Relaxed structures: amorphous SiO2/HfO2 with an oxide layer of 75% Nd and 25% Ta

Each slab has the added oxide between SiO2 below and HfO2 above. Learned potentials melted, quenched and relaxed it. DFT then relaxed only its middle, for up to 12 steps.

A slab (Hf24Nd6O110Si24Ta2), relaxed in r2SCAN:
166
Lattice="10.5 0 0 0 10.5 0 0 0 29" pbc="T T F"
O 0.204 5.249 5.019
O 2.096 7.242 5.152
O 9.776 2.42 5.273
O 7.091 1.838 5.419
O 10 7.893 5.374
O 7.37 8.236 5.357
O 4.869 7.239 5.488
O 8.949 10.359 5.483
Si 0.604 6.722 5.639
Si 8.625 1.405 5.905
Si 10.411 3.842 5.855
O 4.255 3.054 6.024
Si 3.409 7.758 5.997
Si 8.78 8.806 5.955
O 3.461 9.398 6.021
Si 6.324 7.329 6.209
Si 5.748 2.313 6.306
O 1.421 3.504 6.438
O 7.015 5.874 6.399
O 5.224 0.851 6.828
O 9.135 4.276 6.768
Si 2.862 2.906 6.945
O 2.651 1.291 7.015
Si 3.783 0.12 7.052
O 6.499 3.457 7.178
Si 7.624 4.631 7.223
O 0.657 6.54 7.256
O 8.755 1.414 7.548
O 3.221 7.095 7.475
O 8.639 8.682 7.604
O 6.136 8.044 7.673
Si 1.826 6.92 8.298
O 3.176 3.6 8.403
O 3.758 9.966 8.513
Si 7.291 8.768 8.563
O 7.843 4.937 8.786
O 7.026 10.352 8.811
Si 8.159 0.981 8.98
O 1.622 8.365 9.028
O 2.052 5.777 9.411
Si 2.47 9.681 9.496
O 1.404 0.43 9.593
O 7.341 2.257 9.593
O 9.638 3.328 9.65
Si 8.07 3.716 9.813
Si 2.761 4.364 9.764
O 9.311 0.37 9.931
O 7.408 8.084 10.028
O 1.707 3.313 10.354
Si 0.208 0.535 10.72
Si 0.208 3.376 10.867
O 3.914 4.509 10.907
O 3.107 9.552 10.979
O 7.504 4.219 11.207
O 10.421 4.774 11.549
O 0.039 1.925 11.598
Si 7.727 7.959 11.657
O 8.786 6.72 11.786
O 0.631 9.949 11.846
Nd 4.941 1.446 12.083
O 8.284 9.326 12.259
Si 2.214 9.858 12.361
Si 3.646 4.581 12.577
Si 9.659 5.683 12.633
O 6.478 7.46 12.592
Si 7.405 3.808 12.767
O 2.756 0.776 12.886
O 7.27 2.215 12.934
O 2.089 4.822 12.885
O 4.104 3.172 13.193
O 4.132 6.037 13.235
O 5.382 10.214 13.226
O 2.336 8.583 13.308
O 8.812 4.448 13.416
O 6.324 4.779 13.415
O 0.11 6.454 13.652
Hf 2.099 6.677 13.746
Nd 8.618 0.182 13.974
Ta 5.957 6.531 14.207
O 0.325 0.517 14.839
Si 5.154 9.813 14.762
O 5.11 8.179 15.004
Nd 2.255 1.799 15.075
O 7.627 6.535 15.142
O 6.146 2.935 15.443
O 0.52 3.573 15.462
O 3.834 10.368 15.52
O 6.534 10.403 15.468
O 2.243 6.61 15.669
Nd 8.736 3.996 15.764
O 5.208 5.607 15.8
O 9.075 9.157 15.905
O 8.729 1.571 16.191
O 3.146 3.83 16.282
Hf 1.337 4.944 16.544
O 9.914 5.796 16.646
Hf 10.365 0.041 16.742
Hf 6.783 1.458 16.713
Ta 5.027 3.957 16.661
Hf 8.642 7.42 16.723
Nd 3.295 8.462 17.031
O 1.509 1.159 17.275
O 4.877 1.976 17.439
O 7.123 3.73 17.519
O 1.086 8.948 17.467
O 7.049 7.544 17.889
O 1.064 4.213 18.349
O 4.921 4.534 18.502
O 2.534 6.852 18.537
O 6.845 0.739 18.592
O 9.874 0.461 18.726
O 9.479 7.754 18.672
O 3.466 10.205 18.849
Hf 1.629 0.849 19.254
Hf 4.753 1.185 19.263
Hf 0.895 7.797 19.257
O 8.543 5.416 19.437
Hf 6.839 4.213 19.47
O 3.131 2.256 19.596
Hf 7.71 7.462 19.735
O 8.479 2.811 19.796
Hf 10.073 4.156 19.757
Nd 2.994 4.644 19.761
Hf 8.376 0.734 19.951
O 1.079 9.534 20.217
O 0.673 2.45 20.263
O 5.919 2.564 20.282
O 0.751 5.903 20.265
O 6.26 6.058 20.254
O 7.481 9.413 20.295
O 4.614 0.739 21.85
O 9.866 0.74 21.849
O 9.865 4.238 21.846
O 4.615 7.738 21.848
O 9.864 7.744 21.848
O 4.614 4.239 21.852
O 1.894 0.743 22.043
O 7.144 0.737 22.049
O 1.893 4.242 22.045
O 7.141 4.235 22.045
O 1.892 7.744 22.04
O 7.142 7.74 22.047
Hf 0.779 2.492 22.331
Hf 6.028 2.486 22.335
Hf 0.779 5.994 22.328
Hf 6.029 5.988 22.333
Hf 0.776 9.493 22.329
Hf 6.028 9.489 22.334
Hf 3.362 0.74 23.435
Hf 8.616 0.738 23.437
Hf 3.365 4.241 23.436
Hf 8.616 4.237 23.432
Hf 3.362 7.742 23.432
Hf 8.615 7.741 23.434
O 4.659 2.489 23.808
O 9.91 2.492 23.805
O 4.661 5.993 23.808
O 9.911 5.993 23.802
O 4.653 9.489 23.802
O 9.906 9.493 23.804
O 2.217 2.493 23.86
O 7.469 2.489 23.862
O 2.219 5.994 23.855
O 7.471 5.988 23.857
O 2.212 9.493 23.859
O 7.464 9.489 23.867

A slab (Hf24Nd6O110Si24Ta2), relaxed in r2SCAN:
166
Lattice="10.5 0 0 0 10.5 0 0 0 30" pbc="T T F"
O 7.592 0.254 5.496
O 5.003 0.852 5.486
O 8.409 8.034 5.501
O 10.147 10.115 5.722
O 2.281 0.068 5.772
O 4.732 4.597 5.936
O 7.334 5.437 5.873
O 6.743 2.852 6.041
Si 8.635 9.6 6.023
Si 6.46 1.243 6.156
O 3.147 2.494 6.239
O 2.041 4.934 6.209
Si 3.574 0.929 6.284
O 9.927 5.965 6.306
Si 8.407 6.592 6.331
Si 6.264 4.363 6.491
Si 3.355 4.049 6.624
Si 0.918 10.482 6.67
Si 0.693 5.272 7.077
O 0.814 1.424 7.393
O 8.428 9.501 7.633
O 6.341 0.931 7.748
O 0.218 3.897 7.742
O 3.861 0.274 7.76
O 7.872 6.981 7.823
O 5.873 8.886 7.939
O 0.94 9.397 7.874
O 6.105 4.55 8.123
O 3.555 4.084 8.25
O 1.153 6.205 8.305
Si 7.405 8.448 8.328
Si 5.293 10.36 8.401
Si 0.314 2.493 8.483
O 9.287 2.164 8.876
Si 4.897 4.13 9.163
Si 0.586 9.452 9.44
O 1.349 2.477 9.719
Si 0.841 6.541 9.871
O 0.158 7.989 9.907
O 7.509 8.5 9.918
O 9.852 10.381 9.939
O 5.594 2.902 9.996
O 5.212 10.395 10.025
O 2.012 9.921 10.057
Si 9.19 1.317 10.272
O 7.956 4.178 10.446
O 4.418 5.027 10.427
O 5.143 7.377 10.539
O 10.156 5.655 10.628
O 2.331 6.616 10.555
O 7.648 1.469 10.723
Si 6.949 2.946 10.894
Si 3.891 6.428 11.048
Si 6.645 7.77 11.063
Si 1.157 2.375 11.344
Si 8.713 5.324 11.332
O 10.077 1.966 11.474
O 7.617 6.56 11.574
Si 2.246 10.111 11.634
Si 5.198 10.166 11.628
O 2.106 1.184 11.965
O 1.556 3.708 12.068
O 6.264 8.985 12.122
O 3.722 9.557 12.097
O 1.135 9.2 12.31
O 5.298 1.017 12.489
O 6.777 3.272 12.475
O 3.829 6.485 12.664
O 8.945 4.698 12.858
Si 7.94 3.543 13.59
Nd 2.683 4.699 13.625
O 10.08 7.578 13.635
Si 0.621 8.773 13.773
O 8.565 2.209 14.142
O 4.616 3.386 14.079
Ta 4.994 1.286 14.435
O 0.044 10.099 14.494
Nd 4.334 8.207 14.577
O 1.954 8.406 14.661
O 7.343 4.459 14.834
O 5.835 10.149 14.771
O 0.913 4.933 15.055
Nd 9.39 6.125 15.096
O 5.38 6.223 15.197
O 3.412 0.918 15.321
Nd 8.622 0.329 15.445
Ta 5.424 4.403 15.538
O 5.943 2.176 15.827
O 3.436 4.609 16.009
Nd 1.558 10.031 16.388
O 9.372 8.616 16.508
O 3.651 8.656 16.687
O 10.214 1.239 16.787
Hf 1.573 4.786 16.923
O 10.314 5.841 17.126
O 5.592 4.146 17.474
Nd 4.595 1.815 17.767
O 0.481 3.597 18.224
O 2.446 6.237 18.163
O 5.702 10.296 18.16
O 3.001 0.154 18.332
O 8.336 0.114 18.372
O 3.032 3.558 18.368
Hf 9.295 8.679 18.449
Hf 9.597 1.829 18.549
O 8.413 3.539 18.507
O 8.058 6.876 18.464
O 5.162 7.049 18.526
Hf 4.327 8.93 18.517
Hf 4.309 5.241 18.646
O 0.507 9.796 18.683
Hf 9.564 5.344 18.915
O 10.469 7.279 19.376
O 5.884 1.921 19.662
Hf 6.91 0.026 19.878
O 0.548 1.698 19.937
Hf 1.845 0.092 19.959
Hf 1.781 3.381 19.959
Hf 7.068 3.472 20.031
O 5.787 5.086 20.032
Hf 1.734 6.78 20.004
Hf 6.754 7.039 19.978
O 2.82 8.646 20.196
O 5.711 8.834 20.214
O 0.578 5.057 20.274
O 8.227 8.784 20.346
O 3.133 5.201 20.442
O 3.024 1.745 20.48
O 8.316 1.726 20.452
O 8.262 5.269 20.519
O 1.886 3.469 22.087
O 7.134 3.472 22.098
O 1.883 6.973 22.091
O 7.13 6.975 22.104
O 1.881 10.464 22.087
O 7.129 10.468 22.1
O 4.414 3.468 22.288
O 9.662 3.47 22.293
O 4.413 6.969 22.285
O 9.659 6.97 22.292
O 4.41 10.466 22.294
O 9.657 10.466 22.296
Hf 3.301 1.717 22.57
Hf 8.549 1.718 22.582
Hf 3.299 5.218 22.57
Hf 8.547 5.219 22.585
Hf 3.296 8.716 22.573
Hf 8.543 8.718 22.587
Hf 0.639 3.466 23.676
Hf 5.884 3.467 23.682
Hf 0.634 6.967 23.678
Hf 5.878 6.967 23.685
Hf 0.637 10.464 23.677
Hf 5.882 10.466 23.685
O 1.932 1.715 24.041
O 1.932 5.214 24.044
O 4.737 1.719 24.104
O 7.179 1.72 24.053
O 9.992 1.718 24.105
O 4.736 5.22 24.102
O 7.179 5.215 24.059
O 9.991 5.22 24.107
O 1.932 8.72 24.051
O 4.735 8.714 24.104
O 7.179 8.722 24.065
O 9.99 8.715 24.109

A slab (Hf24Nd6O110Si24Ta2), relaxed in r2SCAN:
166
Lattice="10.5 0 0 0 10.5 0 0 0 29" pbc="T T F"
O 1.678 7.81 5.04
O 2.26 10.498 5.273
O 1.025 2.388 5.483
O 1.518 5.007 5.538
O 9.948 6.637 5.505
O 4.038 8.484 5.692
O 7.526 5.428 5.811
Si 1.042 6.544 5.822
Si 2.509 8.99 5.798
Si 2.102 1.363 6.148
O 3.497 2.172 6.138
O 5.747 3.474 6.213
O 9.637 4.157 6.231
O 5.216 6.1 6.173
O 5.687 0.768 6.298
Si 0.705 3.779 6.258
Si 9.001 5.64 6.36
Si 6.244 4.941 6.659
Si 4.938 7.596 6.701
Si 4.978 2.168 6.753
O 6.199 8.6 6.973
O 1.365 6.654 7.421
O 2.074 9.091 7.351
Si 6.011 10.142 7.439
O 1.629 1.094 7.697
O 0.963 3.523 7.86
O 8.922 6.267 7.852
O 7.383 0.137 8.107
O 4.189 7.248 8.069
O 9.574 1.588 8.156
O 6.573 4.87 8.266
Si 1.471 7.997 8.346
O 4.911 2.234 8.396
Si 0.591 2.062 8.5
O 4.709 10.22 8.465
O 10.448 8.305 8.773
Si 8.236 1.189 8.975
O 7.479 2.575 8.951
Si 9.153 7.357 9.062
O 7.691 8.062 9.341
Si 4.534 1.029 9.414
Si 7.127 4.001 9.527
Si 3.863 7.249 9.657
O 2.372 7.879 9.655
O 3.109 0.947 10.138
O 0.739 2.275 10.072
O 8.412 4.76 10.129
O 8.652 0.486 10.376
O 5.093 8.072 10.357
O 3.631 5.894 10.506
O 5.631 1.172 10.581
O 9.52 6.895 10.638
Si 6.691 8.061 10.641
O 6.31 3.672 10.898
Si 8.448 5.846 11.327
O 6.988 6.645 11.42
Si 1.174 2.827 11.512
Si 2.739 0.368 11.628
O 2.513 3.794 11.578
O 6.976 9.323 11.609
O 2.088 9.443 11.624
Si 6.109 2.226 11.72
Si 8.109 0.027 11.857
Si 2.843 5.403 11.883
O 1.709 1.488 12.302
O 0.001 3.467 12.347
O 1.409 6.089 12.252
O 7.337 1.371 12.388
O 4.008 0.479 12.61
O 8.671 5.373 12.813
Nd 0.539 8.35 12.755
O 5.256 2.867 12.895
O 9.19 9.931 12.881
O 3.888 5.598 13.105
Hf 0.103 4.917 13.753
Nd 6.141 4.892 13.757
Nd 3.324 2.485 13.996
Nd 4.517 9.267 13.977
O 10.408 6.821 14.364
O 2.276 8.844 14.373
O 1.885 4.404 14.534
O 7.515 3.281 14.612
O 4.617 3.961 15.225
O 6.401 9.258 15.187
O 4.003 0.643 15.315
O 5.002 6.754 15.289
Hf 3.381 5.436 15.492
O 9.632 4.702 15.568
O 9.961 1.861 15.751
Nd 8.467 10.105 15.857
O 10.374 8.749 16.123
Ta 8.354 3.227 16.211
O 7.971 7.323 16.212
Hf 9.816 6.708 16.295
O 1.933 6.793 16.332
Hf 1.907 8.79 16.295
O 2.381 2.359 16.399
Si 3.398 1.086 16.723
Hf 6.031 7.876 16.663
O 7.503 1.536 16.942
O 3.98 8.794 17.119
O 7.33 4.451 17.213
O 2.129 0.164 17.25
Ta 0.597 1.808 17.316
O 3.372 5.025 17.531
O 6.941 9.511 17.765
O 10.137 0.301 17.9
O 4.435 1.312 17.932
O 9.661 3.087 17.901
O 0.142 5.77 17.995
Hf 2.187 6.407 18.417
O 1.36 8.366 18.405
O 6.471 6.964 18.536
Hf 6.511 0.996 18.627
O 1.343 2.692 18.888
O 6.188 2.85 19.123
Hf 6.817 4.827 19.138
Nd 3.678 3.403 19.244
O 9.097 7.978 19.244
Hf 3.392 9.317 19.226
Hf 10.449 4.271 19.335
O 3.547 7.445 19.402
Hf 10.405 9.473 19.38
Hf 7.275 8.551 19.535
O 5.28 10.147 19.797
O 8.334 10.468 19.834
O 8.651 5.035 19.913
O 1.749 5.123 19.91
O 5.062 5.11 19.949
O 1.721 10.332 19.955
O 3.41 3.897 21.547
O 6.912 3.898 21.548
O 10.412 3.899 21.55
O 3.412 9.148 21.535
O 6.909 9.15 21.536
O 10.412 9.153 21.534
O 3.411 1.174 21.73
O 6.911 1.174 21.734
O 10.411 1.179 21.732
O 3.412 6.421 21.741
O 6.912 6.422 21.74
O 10.412 6.424 21.73
Hf 1.66 0.059 22.018
Hf 5.16 0.058 22.016
Hf 8.661 0.061 22.017
Hf 1.66 5.307 22.031
Hf 5.161 5.308 22.032
Hf 8.662 5.307 22.032
Hf 3.411 2.64 23.126
Hf 6.911 2.64 23.128
Hf 10.412 2.64 23.13
Hf 3.412 7.896 23.123
Hf 6.912 7.896 23.122
Hf 10.412 7.895 23.117
O 1.661 1.49 23.548
O 5.16 1.491 23.546
O 1.662 3.933 23.503
O 5.16 3.933 23.501
O 8.66 3.933 23.504
O 1.66 9.186 23.488
O 5.159 9.187 23.489
O 8.658 9.186 23.486
O 8.661 1.491 23.55
O 1.657 6.746 23.552
O 5.162 6.746 23.555
O 8.665 6.747 23.552

A slab (Hf24Nd6O110Si24Ta2), relaxed in r2SCAN:
166
Lattice="10.5 0 0 0 10.5 0 0 0 30" pbc="T T F"
O 0.426 2.668 5.398
O 3.056 2.138 5.52
O 5.72 2.302 5.463
O 8.345 2.953 5.551
O 6.562 4.777 6.029
Si 6.883 3.196 6.158
Si 4.426 1.811 6.311
Si 9.728 3.36 6.259
Si 1.737 2.535 6.354
O 10.031 4.957 6.384
O 4.343 6.039 6.353
O 3.531 8.483 6.431
O 1.696 6.511 6.532
O 4.562 0.267 6.688
Si 3.181 6.99 6.933
O 1.871 3.975 7.122
Si 5.746 5.693 7.078
Si 0.891 5.282 7.224
O 1.403 1.349 7.43
O 6.633 6.939 7.566
Si 4.098 9.515 7.554
O 4.299 2.592 7.734
O 6.863 2.815 7.753
O 9.836 2.84 7.813
O 9.449 0.381 8.288
Si 0.095 1.511 8.386
O 5.412 4.876 8.439
O 5.341 8.984 8.443
Si 5.512 3.273 8.553
O 3.284 7.019 8.568
O 7.892 8.933 8.615
O 2.936 9.624 8.706
O 0.522 5.616 8.762
Si 6.588 8.017 8.77
Si 8.544 10.152 9.443
Si 2.705 8.24 9.535
O 1.135 7.946 9.801
O 0.575 1.442 9.941
O 5.369 2.964 10.093
Si 0.516 6.479 10.086
O 7.533 0.64 10.265
O 6.925 7.472 10.293
O 9.476 6.662 10.511
O 9.14 9.24 10.704
O 2.954 0.637 10.992
Si 8.408 7.775 10.953
O 3.354 8.445 10.998
O 5.36 9.991 11.014
O 1.479 5.716 11.168
Si 1.526 1.365 11.279
O 7.557 3.377 11.424
O 9.994 4.174 11.367
Si 6.534 0.44 11.568
O 1.862 2.959 11.566
Si 5.927 3.219 11.588
Si 3.846 9.908 11.593
Si 1.041 4.315 11.867
O 5.797 1.727 12.213
Si 8.737 3.909 12.348
O 0.908 0.587 12.561
O 5.276 4.25 12.579
O 8.334 7.718 12.564
O 7.267 10.334 12.863
O 8.101 5.151 13.194
O 3.835 9.879 13.188
O 9.4 2.939 13.489
O 1.038 4.53 13.479
Nd 10.321 9.257 13.656
Si 8.037 6.664 13.799
Si 0.156 3.525 14.407
Si 7.118 0.078 14.508
O 6.652 6.961 14.532
Nd 4.32 7.961 14.623
O 1.906 8.646 14.609
O 9.34 6.948 14.722
Nd 2.533 0.722 14.767
Nd 5.695 3.904 14.818
O 8.54 9.863 14.933
O 7.23 1.615 15.021
O 0.92 2.309 15.059
O 5.97 9.627 15.197
O 4.18 2.281 15.426
O 4.245 5.645 15.374
O 9.941 4.288 15.628
O 0.514 10.293 15.71
Nd 9.341 1.422 16.348
O 1.32 6.321 16.295
Ta 9.896 5.999 16.553
Hf 1.331 8.62 16.617
O 3.332 7.866 16.727
Nd 7.468 8.324 16.672
O 7.959 5.776 16.811
Hf 3.114 5.829 16.977
O 9.909 7.915 17.006
O 3.033 0.516 17.335
O 5.733 3.844 17.252
Hf 4.206 2.293 17.419
O 8.161 10.356 17.407
O 2.889 3.822 17.647
O 8.604 3.022 18.136
Hf 7.241 4.618 18.292
O 10.185 5.42 18.312
O 0.966 9.742 18.33
O 5.677 1.528 18.598
O 6.304 9.04 18.661
O 2.948 5.922 19.017
O 6.481 6.241 19.048
Hf 7.291 0.342 19.077
Ta 2.595 0.061 19.265
O 3.271 8.866 19.292
O 9.414 0.748 19.393
O 3.311 1.959 19.451
O 0.776 2.843 19.638
Hf 2.502 3.896 19.717
O 8.715 7.61 19.731
Hf 10.028 9.324 19.904
Hf 9.366 2.668 20.006
Hf 9.955 6.106 20.143
O 0.783 7.685 20.188
Hf 6.521 7.851 20.199
O 7.327 2.01 20.378
O 8.435 4.668 20.392
O 4.477 3.977 20.527
Hf 2.869 7.308 20.471
Hf 5.298 2.104 20.593
O 4.502 0.199 20.704
O 7.926 9.714 20.669
O 1.208 10.333 20.669
O 1.181 5.142 20.753
O 4.743 7.211 20.862
O 2.788 3.419 22.282
O 6.296 3.417 22.286
O 9.786 3.419 22.286
O 2.787 8.671 22.276
O 6.291 8.666 22.278
O 9.786 8.67 22.275
O 2.79 0.697 22.472
O 6.289 0.694 22.467
O 9.786 0.697 22.47
O 2.785 5.943 22.479
O 6.288 5.943 22.478
O 9.784 5.944 22.478
Hf 1.034 4.829 22.768
Hf 4.536 4.831 22.77
Hf 8.036 4.826 22.773
Hf 1.036 10.082 22.756
Hf 4.538 10.08 22.759
Hf 8.037 10.076 22.756
Hf 2.789 2.166 23.864
Hf 6.289 2.159 23.865
Hf 9.786 2.162 23.865
Hf 2.784 7.419 23.862
Hf 6.287 7.416 23.864
Hf 9.785 7.418 23.861
O 1.038 3.456 24.239
O 4.536 3.457 24.239
O 8.037 3.453 24.247
O 1.033 8.71 24.228
O 4.533 8.711 24.234
O 8.037 8.709 24.234
O 1.036 1.015 24.284
O 4.541 1.015 24.288
O 8.035 1.01 24.285
O 1.034 6.269 24.292
O 4.536 6.271 24.291
O 8.034 6.267 24.295

A slab (Hf24Nd6O110Si24Ta2), relaxed in r2SCAN:
166
Lattice="10.5 0 0 0 10.5 0 0 0 30" pbc="T T F"
O 8.34 2.939 5.425
O 9.342 5.638 5.665
O 2.795 9.296 5.856
O 4.373 0.968 6.013
O 0.444 3.66 6.024
O 0.24 7.899 5.989
Si 9.357 4.074 6.111
O 2.63 5.498 6.13
O 7.881 7.636 6.386
O 5.598 9.187 6.436
Si 9.432 7.019 6.532
O 2.979 3.093 6.63
O 5.832 3.13 6.554
Si 4.148 9.952 6.561
O 5.072 6.774 6.723
Si 1.552 8.604 6.728
Si 7.42 2.819 6.834
Si 1.805 4.212 6.755
Si 4.413 2.364 6.862
Si 6.339 7.835 7
Si 3.541 6.37 7.178
O 8.438 3.956 7.51
O 2.469 7.542 7.593
O 0.802 9.751 7.592
O 7.462 1.465 7.767
O 9.897 6.681 8.073
O 1.189 4.68 8.212
O 3.784 10.035 8.153
O 4.423 2.023 8.45
O 3.766 5.393 8.453
O 6.7 7.83 8.577
Si 0.62 0.262 8.831
O 9.77 1.144 8.818
O 1.883 1.278 8.832
Si 3.447 0.871 9.015
Si 0.252 5.694 9.073
Si 8.202 1.289 9.221
O 7.7 10.262 9.569
Si 3.114 6.237 9.816
Si 7.17 8.769 9.826
O 1.485 6.423 9.885
O 3.699 7.776 9.922
O 9.866 4.973 10.215
O 0.646 9.933 10.211
O 7.725 2.357 10.294
O 3.768 0.121 10.474
O 8.344 7.919 10.546
Si 4.193 9.041 10.81
O 5.862 8.951 10.806
O 3.622 5.324 11.02
O 5.817 3.863 11.357
Si 7.17 3.02 11.673
Si 9.649 4.855 11.813
Si 0.304 10.171 11.788
Si 4.87 5.033 12.001
Si 8.911 7.852 12.065
O 8.25 4.127 12.152
O 5.689 6.418 12.246
O 9.74 0.754 12.262
O 10.233 8.702 12.303
O 3.944 8.709 12.373
O 9.332 6.325 12.472
O 0.282 4.146 12.695
O 1.596 10.427 12.712
O 7 1.967 12.864
O 7.668 8.258 13.007
Ta 5.743 8.175 13.116
O 4.212 4.503 13.353
O 5.596 10.148 13.627
Nd 3.292 0.668 13.944
O 1.474 2.388 14.303
Si 0.453 3.638 14.278
Nd 10.409 0.582 14.531
Ta 6.633 1.017 14.531
O 4.915 2.344 14.588
O 9.451 2.929 14.732
Si 4.716 3.974 14.813
Nd 8.263 5.499 14.763
O 5.727 7.562 14.793
O 8.126 10.455 14.912
O 6.147 4.688 15.232
O 0.461 4.932 15.221
O 2.051 10.166 15.544
O 8.594 7.241 15.921
O 7.349 2.251 15.993
O 3.704 4.448 15.953
O 5.715 0.359 16.152
Si 8.86 2.769 16.415
Nd 6.958 8.666 16.465
O 10.077 1.706 16.792
O 8.775 4.338 16.807
O 4.333 8.373 16.977
Hf 2.495 9.116 17.132
Nd 5.157 5.325 17.431
Nd 0.179 5.447 17.516
O 1.107 7.671 17.579
Hf 6.312 1.492 17.759
O 5.121 3.006 18.021
O 8.166 2.245 18.238
O 6.502 7.154 18.279
O 1.004 10.193 18.455
O 6.316 10.074 18.595
O 3.525 10 18.684
O 8.927 9.998 18.663
Hf 10.11 1.246 18.832
O 9.186 6.783 18.764
O 3.838 6.69 18.853
Hf 4.94 8.452 19.046
Hf 10.277 8.461 19.024
O 2.775 3.125 19.069
O 10.2 3.279 19.271
O 6.495 4.674 19.714
O 1.164 5.407 19.742
O 6.346 1.86 20.005
Hf 4.596 3.072 19.995
Hf 8.011 3.248 20.122
Hf 7.623 6.591 20.05
Hf 2.547 6.675 20.319
O 1.267 8.39 20.338
Hf 7.567 10.048 20.262
Hf 2.341 10.311 20.263
O 1.038 1.379 20.37
Hf 1.45 3.448 20.375
O 6.442 8.335 20.505
O 8.854 1.313 20.662
O 8.944 8.483 20.709
O 3.751 1.372 20.789
O 3.644 4.821 20.815
O 8.81 4.99 20.794
O 3.732 8.498 20.763
O 2.442 3.174 22.381
O 7.694 3.174 22.371
O 2.444 6.673 22.382
O 7.695 6.674 22.371
O 2.442 10.176 22.382
O 7.693 10.175 22.372
O 4.968 3.17 22.576
O 10.221 3.171 22.572
O 4.969 6.669 22.575
O 10.222 6.671 22.57
O 4.968 10.17 22.576
O 10.22 10.169 22.573
Hf 3.855 1.42 22.868
Hf 9.108 1.42 22.856
Hf 3.855 4.919 22.868
Hf 9.107 4.92 22.856
Hf 3.857 8.419 22.867
Hf 9.108 8.42 22.856
Hf 1.19 3.169 23.964
Hf 6.445 3.169 23.958
Hf 1.19 6.669 23.963
Hf 6.444 6.669 23.957
Hf 1.191 10.169 23.964
Hf 6.444 10.169 23.958
O 2.485 1.423 24.341
O 7.738 1.422 24.328
O 2.485 4.92 24.34
O 7.737 4.922 24.327
O 2.485 8.422 24.338
O 7.737 8.421 24.326
O 0.044 1.42 24.384
O 5.298 1.419 24.389
O 0.043 4.921 24.386
O 5.297 4.92 24.389
O 0.043 8.419 24.386
O 5.297 8.419 24.389
